Relaxed structures: Cmcm CaPtO3(010) on P42/mnm MgF2(100)

3 cells of CaPtO3(010) on 5 of MgF2(100), with [100] along [001]; the film is strained by +3.9% and −3.7% in the plane and −0.2% along its normal. The learned potential PET-MAD placed the film on the substrate, for up to three pairs of terminations. DFT then relaxed up to 6 Å on each side of the interface, with the rest of the substrate held and the rest of the film rigid, and the same atoms of each slab alone.

The interface (30 Ca, 80 F, 40 Mg, 90 O and 30 Pt atoms), relaxed in r2SCAN+rVV10:
270
Lattice="3.0267 0 0 0 22.9317 0 0 0 60.48" pbc="T T F"
F 3.026 1.638 7.582
F 3.026 6.224 7.582
F 3.026 10.811 7.582
F 3.026 15.397 7.582
F 3.026 19.983 7.582
Mg 1.513 2.237 8.564
Mg 1.513 6.823 8.564
Mg 1.513 11.409 8.564
Mg 1.513 15.996 8.564
Mg 1.513 20.582 8.564
F 3.026 3.308 9.411
F 3.026 7.894 9.411
F 3.026 12.48 9.411
F 3.026 17.067 9.411
F 3.026 21.653 9.411
F 1.513 0.953 10.024
F 1.513 5.539 10.024
F 1.513 10.126 10.024
F 1.513 14.712 10.024
F 1.513 19.298 10.024
Mg 3.026 0.003 10.902
Mg 3.026 4.589 10.902
Mg 3.026 9.176 10.902
Mg 3.026 13.762 10.902
Mg 3.026 18.348 10.902
F 1.513 3.66 11.79
F 1.513 8.246 11.79
F 1.513 12.832 11.79
F 1.513 17.419 11.79
F 1.513 22.005 11.79
F 0 1.375 12.311
F 0 5.961 12.311
F 0 10.547 12.311
F 0 15.134 12.311
F 0 19.72 12.311
Mg 1.513 2.293 13.212
Mg 1.513 6.88 13.212
Mg 1.513 11.466 13.212
Mg 1.513 16.052 13.212
Mg 1.513 20.639 13.212
F 0 3.198 14.117
F 0 7.784 14.117
F 0 12.371 14.117
F 0 16.957 14.117
F 0 21.543 14.117
F 1.513 0.905 14.6
F 1.513 5.491 14.6
F 1.513 10.078 14.6
F 1.513 14.664 14.6
F 1.513 19.25 14.6
Mg 0 0 15.505
Mg 0 4.586 15.505
Mg 0 9.173 15.505
Mg 0 13.759 15.505
Mg 0 18.345 15.505
F 1.513 3.682 16.41
F 1.513 8.268 16.41
F 1.513 12.854 16.41
F 1.513 17.441 16.41
F 1.513 22.027 16.41
F 0 1.388 16.893
F 0 5.975 16.893
F 0 10.561 16.893
F 0 15.147 16.893
F 0 19.734 16.893
Mg 1.513 2.293 17.798
Mg 1.513 6.88 17.798
Mg 1.513 11.466 17.798
Mg 1.513 16.052 17.798
Mg 1.513 20.639 17.798
F 0 3.198 18.703
F 0 7.784 18.703
F 0 12.371 18.703
F 0 16.957 18.703
F 0 21.543 18.703
F 1.513 0.905 19.186
F 1.513 5.491 19.186
F 1.513 10.078 19.186
F 1.513 14.664 19.186
F 1.513 19.25 19.186
Mg 0 0 20.091
Mg 0 4.586 20.091
Mg 0 9.173 20.091
Mg 0 13.759 20.091
Mg 0 18.345 20.091
F 1.513 3.724 21.011
F 1.513 8.259 21.019
F 1.513 12.841 20.954
F 1.513 17.441 21.038
F 1.513 22.005 21.022
F 3.026 1.451 21.44
F 3.026 5.982 21.481
F 3.026 10.526 21.469
F 3.026 15.159 21.471
F 0 19.697 21.598
Mg 1.513 11.472 22.332
Mg 1.513 2.369 22.39
Mg 1.513 6.839 22.403
Mg 1.513 15.98 22.433
Mg 1.513 20.654 22.479
F 3.026 12.318 23.191
F 3.026 7.804 23.327
F 3.026 3.167 23.385
F 3.026 16.947 23.371
F 3.026 21.573 23.379
F 1.512 0.819 23.598
F 1.512 14.54 23.735
F 1.512 5.52 23.818
F 1.512 10.082 23.762
F 1.512 19.278 24.036
Mg 3.026 9.205 24.621
Mg 3.026 0.233 24.668
Mg 3.026 13.535 24.726
Mg 3.026 18.244 24.789
Mg 3.026 4.651 24.895
F 1.512 12.568 25.46
F 1.512 3.82 25.716
F 1.512 8.931 25.912
O 3.025 15.158 25.902
F 1.512 17.544 25.89
F 1.511 0.897 26.002
O 3.024 6.553 25.969
O 3.024 21.61 26.049
Pt 1.511 15.665 27.041
Pt 1.511 7.137 27.105
Pt 1.51 22.153 27.214
O 1.51 5.522 28.132
O 1.511 14.031 28.066
O 3.024 16.334 28.242
O 1.51 20.463 28.163
O 3.024 7.901 28.332
O 3.024 22.889 28.453
Ca 3.024 13.344 29.411
Ca 1.51 1.291 29.575
Ca 3.023 5.451 29.624
Ca 1.51 8.992 29.628
Ca 1.511 16.895 29.73
Ca 3.023 20.701 29.661
O 1.51 11.458 30.637
O 1.51 3.744 30.678
O 1.511 6.951 30.793
O 1.511 14.642 30.783
O 1.51 19.086 30.753
O 1.511 22.232 30.8
O 3.023 1.553 31.286
O 3.024 9.215 31.313
O 3.024 16.862 31.411
Pt 3.023 3.461 32.024
Pt 3.023 11.141 32.007
Pt 3.024 7.302 32.078
Pt 3.024 14.942 32.087
Pt 3.023 18.772 32.076
Pt 3.024 22.586 32.074
O 3.024 5.397 32.798
O 3.024 13.041 32.798
O 3.024 20.685 32.798
O 1.509 3.155 33.361
O 1.511 7.637 33.359
O 1.509 10.799 33.361
O 1.511 15.281 33.359
O 1.509 18.443 33.361
O 1.511 22.925 33.359
Ca 3.025 1.573 34.487
Ca 1.511 5.396 34.523
Ca 3.025 9.217 34.487
Ca 1.511 13.04 34.523
Ca 3.025 16.861 34.487
Ca 1.511 20.684 34.523
O 3.022 3.815 35.65
O 3.024 6.976 35.65
O 3.022 11.459 35.65
O 3.024 14.62 35.65
O 3.022 19.103 35.65
O 3.024 22.264 35.65
O 1.512 1.575 36.213
O 1.512 9.219 36.213
O 1.512 16.863 36.213
Pt 1.509 3.486 36.963
Pt 1.511 7.307 36.961
Pt 1.509 11.13 36.963
Pt 1.511 14.951 36.961
Pt 1.509 18.773 36.963
Pt 1.511 22.595 36.961
O 1.511 5.397 37.712
O 1.511 13.041 37.712
O 1.511 20.685 37.712
O 3.022 3.155 38.276
O 3.024 7.637 38.274
O 3.022 10.799 38.276
O 3.024 15.281 38.274
O 3.022 18.443 38.276
O 3.024 22.925 38.274
Ca 1.511 1.573 39.402
Ca 3.024 5.396 39.438
Ca 1.511 9.217 39.402
Ca 3.024 13.04 39.438
Ca 1.511 16.861 39.402
Ca 3.024 20.684 39.438
O 1.509 3.815 40.564
O 1.511 6.976 40.564
O 1.509 11.459 40.564
O 1.511 14.62 40.564
O 1.509 19.103 40.564
O 1.511 22.264 40.564
O 3.025 1.575 41.128
O 3.025 9.219 41.128
O 3.025 16.863 41.128
Pt 3.022 3.486 41.878
Pt 3.024 7.307 41.875
Pt 3.022 11.13 41.878
Pt 3.024 14.951 41.875
Pt 3.022 18.773 41.878
Pt 3.024 22.595 41.875
O 3.024 5.397 42.627
O 3.024 13.041 42.627
O 3.024 20.685 42.627
O 1.509 3.155 43.19
O 1.511 7.637 43.188
O 1.509 10.799 43.19
O 1.511 15.281 43.188
O 1.509 18.443 43.19
O 1.511 22.925 43.188
Ca 3.025 1.573 44.316
Ca 3.025 9.217 44.316
Ca 3.025 16.861 44.316
Ca 1.511 5.396 44.352
Ca 1.511 13.04 44.352
Ca 1.511 20.684 44.352
O 3.022 3.815 45.479
O 3.024 6.976 45.479
O 3.022 11.459 45.479
O 3.024 14.62 45.479
O 3.022 19.103 45.479
O 3.024 22.264 45.479
O 1.512 1.575 46.042
O 1.512 9.219 46.042
O 1.512 16.863 46.042
Pt 1.509 3.475 46.755
Pt 1.511 7.303 46.804
Pt 1.509 11.119 46.755
Pt 1.511 14.947 46.804
Pt 1.509 18.763 46.755
Pt 1.511 22.591 46.804
O 1.506 5.386 47.51
O 1.506 13.03 47.51
O 1.506 20.674 47.51
O 3.023 3.131 48.048
O 3.023 10.775 48.048
O 3.023 18.419 48.048
O 3.025 7.592 48.167
O 3.025 15.236 48.167
O 3.025 22.88 48.167
Ca 1.513 1.688 49.204
Ca 3.021 5.213 49.169
Ca 1.513 9.332 49.204
Ca 3.021 12.857 49.169
Ca 1.513 16.976 49.204
Ca 3.021 20.501 49.169
O 1.506 4.029 50.443
O 1.506 11.673 50.443
O 1.506 19.317 50.443
O 0 1.697 50.781
O 0 9.341 50.781
O 0 16.985 50.781
Pt 3.014 3.395 51.738
Pt 3.014 11.039 51.738
Pt 3.014 18.682 51.738
O 1.502 3.202 52.923
O 1.502 10.846 52.923
O 1.502 18.49 52.923

The strained slab of Cmcm CaPtO3(010) alone (30 Ca, 90 O and 30 Pt atoms), relaxed in r2SCAN+rVV10:
150
Lattice="3.0267 0 0 0 22.9317 0 0 0 40.32" pbc="T T F"
O 3.02 7.028 6.658
O 3.02 14.67 6.658
O 3.02 22.315 6.657
Pt 1.505 7.249 7.849
Pt 1.505 14.892 7.849
Pt 1.505 22.537 7.848
O 1.511 5.561 8.806
O 1.511 13.205 8.806
O 1.511 20.849 8.806
O 3.019 0.177 9.192
O 3.019 7.82 9.192
O 3.019 15.464 9.192
Ca 3.023 5.51 10.335
Ca 3.023 13.154 10.335
Ca 3.023 20.798 10.335
Ca 1.507 1.356 10.388
Ca 1.507 9 10.388
Ca 1.507 16.644 10.388
O 1.508 3.762 11.414
O 1.508 11.406 11.414
O 1.508 19.05 11.414
O 1.509 6.938 11.545
O 1.509 14.581 11.545
O 1.509 22.225 11.545
O 3.021 1.55 12.077
O 3.021 9.194 12.077
O 3.021 16.837 12.077
Pt 3.021 3.464 12.771
Pt 3.022 7.282 12.826
Pt 3.021 11.108 12.771
Pt 3.022 14.926 12.826
Pt 3.021 18.752 12.771
Pt 3.022 22.57 12.826
O 3.022 5.382 13.538
O 3.022 13.026 13.538
O 3.022 20.67 13.538
O 1.507 3.14 14.101
O 1.509 7.622 14.099
O 1.507 10.784 14.101
O 1.509 15.266 14.099
O 1.507 18.428 14.101
O 1.509 22.91 14.099
Ca 3.023 1.559 15.227
Ca 3.023 9.203 15.227
Ca 3.023 16.847 15.227
Ca 1.509 5.381 15.264
Ca 1.509 13.025 15.264
Ca 1.509 20.669 15.264
O 3.021 3.8 16.39
O 3.022 6.962 16.39
O 3.021 11.444 16.39
O 3.022 14.606 16.39
O 3.021 19.088 16.39
O 3.022 22.249 16.39
O 1.51 1.56 16.953
O 1.51 9.204 16.953
O 1.51 16.848 16.953
Pt 1.507 3.471 17.704
Pt 1.509 7.292 17.701
Pt 1.507 11.115 17.704
Pt 1.509 14.936 17.701
Pt 1.507 18.759 17.704
Pt 1.509 22.58 17.701
O 1.509 5.382 18.452
O 1.509 13.026 18.452
O 1.509 20.67 18.452
O 3.021 3.14 19.016
O 3.022 7.622 19.014
O 3.021 10.784 19.016
O 3.022 15.266 19.014
O 3.021 18.428 19.016
O 3.022 22.91 19.014
Ca 1.51 1.559 20.142
Ca 1.51 9.203 20.142
Ca 1.51 16.847 20.142
Ca 3.022 5.381 20.178
Ca 3.022 13.025 20.178
Ca 3.022 20.669 20.178
O 1.507 3.8 21.304
O 1.509 6.962 21.304
O 1.507 11.444 21.304
O 1.509 14.606 21.304
O 1.507 19.088 21.304
O 1.509 22.249 21.304
O 3.023 1.56 21.868
O 3.023 9.204 21.868
O 3.023 16.848 21.868
Pt 3.02 3.471 22.618
Pt 3.022 7.292 22.616
Pt 3.02 11.115 22.618
Pt 3.022 14.936 22.616
Pt 3.02 18.759 22.618
Pt 3.022 22.58 22.616
O 3.022 5.382 23.367
O 3.022 13.026 23.367
O 3.022 20.67 23.367
O 1.507 3.14 23.93
O 1.509 7.622 23.928
O 1.507 10.784 23.93
O 1.509 15.266 23.928
O 1.507 18.428 23.93
O 1.509 22.91 23.928
Ca 3.023 1.559 25.057
Ca 1.509 5.381 25.093
Ca 3.023 9.203 25.057
Ca 1.509 13.025 25.093
Ca 3.023 16.847 25.057
Ca 1.509 20.669 25.093
O 3.021 3.8 26.219
O 3.022 6.962 26.219
O 3.021 11.444 26.219
O 3.022 14.606 26.219
O 3.021 19.088 26.219
O 3.022 22.249 26.219
O 1.51 1.56 26.782
O 1.51 9.204 26.782
O 1.51 16.848 26.782
Pt 1.507 3.461 27.495
Pt 1.509 7.289 27.544
Pt 1.507 11.105 27.495
Pt 1.509 14.933 27.544
Pt 1.507 18.749 27.495
Pt 1.509 22.577 27.544
O 1.504 5.372 28.25
O 1.504 13.016 28.25
O 1.504 20.66 28.25
O 3.021 3.117 28.788
O 3.021 10.761 28.788
O 3.021 18.404 28.788
O 3.023 7.578 28.908
O 3.023 15.222 28.908
O 3.023 22.866 28.908
Ca 1.511 1.674 29.944
Ca 3.019 5.198 29.909
Ca 1.511 9.318 29.944
Ca 3.019 12.842 29.909
Ca 1.511 16.961 29.944
Ca 3.019 20.486 29.909
O 1.504 4.015 31.183
O 1.504 11.659 31.183
O 1.504 19.303 31.183
O 3.025 1.683 31.521
O 3.025 9.327 31.521
O 3.025 16.971 31.521
Pt 3.012 3.38 32.479
Pt 3.012 11.024 32.479
Pt 3.012 18.668 32.479
O 1.5 3.188 33.663
O 1.5 10.831 33.663
O 1.5 18.475 33.663

The strained slab of Cmcm CaPtO3(010) alone (30 Ca, 90 O and 30 Pt atoms), relaxed in r2SCAN+rVV10:
150
Lattice="3.0267 0 0 0 22.9317 0 0 0 38.4" pbc="T T F"
Ca 3.026 3.097 7.364
Ca 3.026 10.741 7.364
Ca 3.026 18.385 7.364
O 3.025 0.929 8.053
O 3.024 5.266 8.052
O 3.024 8.573 8.053
O 3.024 12.91 8.052
O 3.025 16.217 8.053
O 3.024 20.553 8.052
O 1.514 3.098 8.804
O 1.514 10.741 8.804
O 1.514 18.385 8.804
Pt 1.511 1.13 9.383
Pt 1.511 5.065 9.383
Pt 1.511 8.774 9.383
Pt 1.51 12.709 9.383
Pt 1.511 16.417 9.384
Pt 1.511 20.353 9.383
O 1.512 6.92 10.112
O 1.512 14.563 10.112
O 1.512 22.207 10.112
O 3.025 1.461 10.706
O 3.024 4.734 10.706
O 3.024 9.105 10.706
O 3.024 12.378 10.706
O 3.025 16.749 10.707
O 3.024 20.022 10.706
Ca 1.511 3.098 11.816
Ca 1.511 10.742 11.816
Ca 1.511 18.386 11.816
Ca 3.025 6.919 11.858
Ca 3.025 14.563 11.858
Ca 3.025 22.207 11.858
O 1.512 0.856 12.973
O 1.51 5.339 12.973
O 1.512 8.5 12.973
O 1.51 12.983 12.973
O 1.512 16.144 12.973
O 1.51 20.627 12.973
O 3.026 3.099 13.537
O 3.026 10.743 13.537
O 3.026 18.387 13.537
Pt 3.025 1.187 14.284
Pt 3.023 5.01 14.287
Pt 3.025 8.831 14.284
Pt 3.023 12.654 14.287
Pt 3.025 16.475 14.284
Pt 3.023 20.298 14.287
O 3.025 6.921 15.036
O 3.025 14.565 15.036
O 3.025 22.209 15.036
O 1.512 1.517 15.597
O 1.51 4.679 15.599
O 1.512 9.161 15.597
O 1.51 12.323 15.599
O 1.512 16.805 15.597
O 1.51 19.967 15.599
Ca 3.026 3.098 16.725
Ca 3.026 10.741 16.725
Ca 3.026 18.385 16.725
Ca 1.512 6.92 16.761
Ca 1.512 14.564 16.761
Ca 1.512 22.208 16.761
O 3.026 0.856 17.888
O 3.024 5.339 17.888
O 3.026 8.5 17.888
O 3.024 12.983 17.888
O 3.026 16.144 17.888
O 3.024 20.627 17.888
O 1.513 3.099 18.451
O 1.513 10.743 18.451
O 1.513 18.387 18.451
Pt 1.512 1.187 19.199
Pt 1.51 5.01 19.201
Pt 1.512 8.831 19.199
Pt 1.51 12.654 19.201
Pt 1.512 16.475 19.199
Pt 1.51 20.298 19.201
O 1.512 6.921 19.95
O 1.512 14.565 19.95
O 1.512 22.209 19.95
O 3.025 1.517 20.512
O 3.024 4.679 20.514
O 3.025 9.161 20.512
O 3.024 12.323 20.514
O 3.025 16.805 20.512
O 3.024 19.967 20.514
Ca 1.512 3.098 21.64
Ca 1.512 10.741 21.64
Ca 1.512 18.385 21.64
Ca 3.025 6.92 21.676
Ca 3.025 14.564 21.676
Ca 3.025 22.208 21.676
O 1.512 0.856 22.802
O 1.51 5.339 22.802
O 1.512 8.5 22.802
O 1.51 12.983 22.802
O 1.512 16.144 22.802
O 1.51 20.627 22.802
O 3.026 3.099 23.366
O 3.026 10.743 23.366
O 3.026 18.387 23.366
Pt 3.025 1.187 24.113
Pt 3.023 5.01 24.116
Pt 3.025 8.831 24.113
Pt 3.023 12.654 24.116
Pt 3.025 16.475 24.113
Pt 3.023 20.298 24.116
O 3.025 6.921 24.865
O 3.025 14.565 24.865
O 3.025 22.209 24.865
O 1.512 1.517 25.426
O 1.51 4.679 25.428
O 1.512 9.161 25.426
O 1.51 12.323 25.428
O 1.512 16.805 25.426
O 1.51 19.967 25.428
Ca 0 3.097 26.55
Ca 1.512 6.919 26.605
Ca 0 10.741 26.55
Ca 1.512 14.563 26.605
Ca 0 18.385 26.55
Ca 1.512 22.207 26.605
O 0 0.913 27.705
O 3.025 5.283 27.705
O 0 8.557 27.705
O 3.025 12.927 27.705
O 0 16.201 27.705
O 3.025 20.571 27.705
O 1.512 3.097 28.298
O 1.512 10.741 28.298
O 1.512 18.385 28.298
Pt 1.513 1.245 29.033
Pt 1.512 4.95 29.033
Pt 1.513 8.889 29.033
Pt 1.512 12.594 29.033
Pt 1.513 16.532 29.033
Pt 1.512 20.238 29.033
O 1.498 6.917 29.626
O 1.498 14.561 29.626
O 1.498 22.205 29.626
O 3.026 1.431 30.36
O 3.025 4.763 30.36
O 3.026 9.074 30.36
O 3.025 12.407 30.36
O 3.026 16.718 30.36
O 3.025 20.051 30.36
Ca 3.011 6.919 31.084
Ca 3.011 14.563 31.084
Ca 3.011 22.207 31.084

The interface (30 Ca, 80 F, 40 Mg, 90 O and 30 Pt atoms), relaxed in r2SCAN+rVV10:
270
Lattice="3.0267 0 0 0 22.9317 0 0 0 57.6" pbc="T T F"
F 3.026 1.638 6.943
F 3.026 6.224 6.943
F 3.026 10.811 6.943
F 3.026 15.397 6.943
F 3.026 19.983 6.943
Mg 1.513 2.237 7.925
Mg 1.513 6.823 7.925
Mg 1.513 11.409 7.925
Mg 1.513 15.996 7.925
Mg 1.513 20.582 7.925
F 3.026 3.308 8.772
F 3.026 7.894 8.772
F 3.026 12.48 8.772
F 3.026 17.067 8.772
F 3.026 21.653 8.772
F 1.513 0.953 9.385
F 1.513 5.539 9.385
F 1.513 10.126 9.385
F 1.513 14.712 9.385
F 1.513 19.298 9.385
Mg 3.026 0.003 10.262
Mg 3.026 4.589 10.262
Mg 3.026 9.176 10.262
Mg 3.026 13.762 10.262
Mg 3.026 18.348 10.262
F 1.513 3.66 11.151
F 1.513 8.246 11.151
F 1.513 12.832 11.151
F 1.513 17.419 11.151
F 1.513 22.005 11.151
F 0 1.375 11.672
F 0 5.961 11.672
F 0 10.547 11.672
F 0 15.134 11.672
F 0 19.72 11.672
Mg 1.513 2.293 12.572
Mg 1.513 6.88 12.572
Mg 1.513 11.466 12.572
Mg 1.513 16.052 12.572
Mg 1.513 20.639 12.572
F 0 3.198 13.477
F 0 7.784 13.477
F 0 12.371 13.477
F 0 16.957 13.477
F 0 21.543 13.477
F 1.513 0.905 13.961
F 1.513 5.491 13.961
F 1.513 10.078 13.961
F 1.513 14.664 13.961
F 1.513 19.25 13.961
Mg 0 0 14.866
Mg 0 4.586 14.866
Mg 0 9.173 14.866
Mg 0 13.759 14.866
Mg 0 18.345 14.866
F 1.513 3.682 15.77
F 1.513 8.268 15.77
F 1.513 12.854 15.77
F 1.513 17.441 15.77
F 1.513 22.027 15.77
F 0 1.388 16.254
F 0 5.975 16.254
F 0 10.561 16.254
F 0 15.147 16.254
F 0 19.734 16.254
Mg 1.513 2.293 17.159
Mg 1.513 6.88 17.159
Mg 1.513 11.466 17.159
Mg 1.513 16.052 17.159
Mg 1.513 20.639 17.159
F 0 3.198 18.064
F 0 7.784 18.064
F 0 12.371 18.064
F 0 16.957 18.064
F 0 21.543 18.064
F 1.513 0.905 18.547
F 1.513 5.491 18.547
F 1.513 10.078 18.547
F 1.513 14.664 18.547
F 1.513 19.25 18.547
Mg 0 0 19.452
Mg 0 4.586 19.452
Mg 0 9.173 19.452
Mg 0 13.759 19.452
Mg 0 18.345 19.452
F 1.513 3.718 20.343
F 1.513 12.863 20.291
F 1.513 8.221 20.423
F 1.513 17.414 20.39
F 1.513 22.035 20.409
F 3.026 1.467 20.748
F 3.026 10.596 20.782
F 3.026 15.085 20.946
F 3.026 19.744 20.917
F 3.026 5.894 20.981
Mg 1.512 2.341 21.692
Mg 1.513 11.538 21.674
Mg 1.512 20.667 21.831
Mg 1.513 6.783 21.902
Mg 1.513 15.986 21.87
F 3.026 12.452 22.536
F 3.026 3.205 22.66
F 3.026 16.985 22.691
F 3.026 7.728 22.792
F 3.026 21.534 22.838
F 1.512 0.859 22.907
F 1.512 10.123 22.98
F 1.512 19.342 23.303
F 1.513 14.717 23.448
F 1.512 5.458 23.51
Mg 3.026 9.29 23.931
Mg 3.024 0.165 24.035
Mg 3.025 18.318 24.099
Mg 3.026 13.501 24.224
Mg 3.025 4.326 24.316
F 1.512 12.552 24.825
F 1.511 3.322 24.994
F 1.512 17.551 25.024
F 1.512 8.932 25.068
F 1.511 0.26 25.21
Ca 1.507 1.793 27.109
Ca 1.506 9.414 27.317
Ca 1.506 17.086 27.295
O 3.02 3.372 27.706
O 3.019 15.465 27.731
O 3.019 18.715 27.72
O 3.02 0.264 27.776
O 3.019 7.809 27.779
O 3.019 11.016 27.785
O 1.504 5.592 28.224
O 1.504 20.954 28.244
O 1.503 13.246 28.258
Pt 1.506 3.806 29.022
Pt 1.506 19.169 29.038
Pt 1.506 7.358 29.071
Pt 1.506 11.474 29.081
Pt 1.506 15.027 29.054
Pt 1.506 22.739 29.06
O 1.506 1.809 29.733
O 1.506 9.42 29.739
O 1.506 17.095 29.697
O 3.02 4.112 30.318
O 3.019 14.75 30.349
O 3.019 19.449 30.334
O 3.019 7.063 30.364
O 3.019 11.781 30.371
O 3.019 22.418 30.354
Ca 3.019 1.798 31.433
Ca 3.019 9.428 31.44
Ca 3.019 17.096 31.414
Ca 1.506 5.593 31.528
Ca 1.506 13.262 31.54
Ca 1.506 20.929 31.527
O 1.504 0.216 32.638
O 1.506 3.377 32.638
O 1.504 7.86 32.638
O 1.506 11.021 32.638
O 1.504 15.504 32.638
O 1.506 18.665 32.638
O 3.02 5.62 33.201
O 3.02 13.264 33.201
O 3.02 20.907 33.201
Pt 3.019 3.708 33.949
Pt 3.019 11.351 33.949
Pt 3.019 18.995 33.949
Pt 3.017 7.531 33.951
Pt 3.017 15.174 33.951
Pt 3.017 22.818 33.951
O 3.019 1.798 34.7
O 3.019 9.442 34.7
O 3.019 17.085 34.7
O 1.506 4.038 35.261
O 1.504 7.2 35.264
O 1.506 11.682 35.261
O 1.504 14.844 35.264
O 1.506 19.326 35.261
O 1.504 22.488 35.264
Ca 1.506 1.797 36.426
Ca 3.02 5.618 36.39
Ca 1.506 9.441 36.426
Ca 3.02 13.262 36.39
Ca 1.506 17.085 36.426
Ca 3.02 20.906 36.39
O 3.018 0.216 37.552
O 3.02 3.377 37.552
O 3.018 7.86 37.552
O 3.02 11.021 37.552
O 3.018 15.504 37.552
O 3.02 18.665 37.552
O 1.507 5.62 38.116
O 1.507 13.264 38.116
O 1.507 20.907 38.116
Pt 1.506 3.708 38.863
Pt 1.504 7.531 38.866
Pt 1.506 11.351 38.863
Pt 1.504 15.174 38.866
Pt 1.506 18.995 38.863
Pt 1.504 22.818 38.866
O 1.506 1.798 39.615
O 1.506 9.442 39.615
O 1.506 17.085 39.615
O 3.019 4.038 40.176
O 3.018 7.2 40.178
O 3.019 11.682 40.176
O 3.018 14.844 40.178
O 3.019 19.326 40.176
O 3.018 22.488 40.178
Ca 3.019 1.797 41.34
Ca 1.507 5.618 41.304
Ca 3.019 9.441 41.34
Ca 1.507 13.262 41.304
Ca 3.019 17.085 41.34
Ca 1.507 20.906 41.304
O 1.504 0.216 42.467
O 1.506 3.377 42.467
O 1.504 7.86 42.467
O 1.506 11.021 42.467
O 1.504 15.504 42.467
O 1.506 18.665 42.467
O 3.02 5.62 43.03
O 3.02 13.264 43.03
O 3.02 20.907 43.03
Pt 3.019 3.708 43.778
Pt 3.017 7.531 43.78
Pt 3.019 11.351 43.778
Pt 3.017 15.174 43.78
Pt 3.019 18.995 43.778
Pt 3.017 22.818 43.78
O 3.019 1.798 44.529
O 3.019 9.442 44.529
O 3.019 17.085 44.529
O 1.506 4.038 45.091
O 1.504 7.2 45.093
O 1.506 11.682 45.091
O 1.504 14.844 45.093
O 1.506 19.326 45.091
O 1.504 22.488 45.093
Ca 1.506 1.798 46.193
Ca 1.506 9.442 46.193
Ca 1.506 17.085 46.193
Ca 3.022 5.617 46.277
Ca 3.022 13.261 46.277
Ca 3.022 20.904 46.277
O 3.019 0.304 47.394
O 3.019 3.292 47.392
O 3.019 7.948 47.394
O 3.019 10.936 47.392
O 3.019 15.592 47.394
O 3.019 18.579 47.392
O 1.508 5.62 48.016
O 1.508 13.264 48.016
O 1.508 20.908 48.016
Pt 1.506 0.008 48.684
Pt 1.506 3.587 48.683
Pt 1.506 7.652 48.684
Pt 1.506 11.231 48.683
Pt 1.506 15.296 48.684
Pt 1.506 18.875 48.683
O 1.501 1.799 49.481
O 1.501 9.443 49.481
O 1.501 17.086 49.481
O 3.02 4.049 49.99
O 3.02 7.192 49.992
O 3.02 11.693 49.99
O 3.02 14.836 49.992
O 3.02 19.337 49.99
O 3.02 22.48 49.992
Ca 1.51 5.622 50.504
Ca 1.51 13.266 50.504
Ca 1.51 20.91 50.504
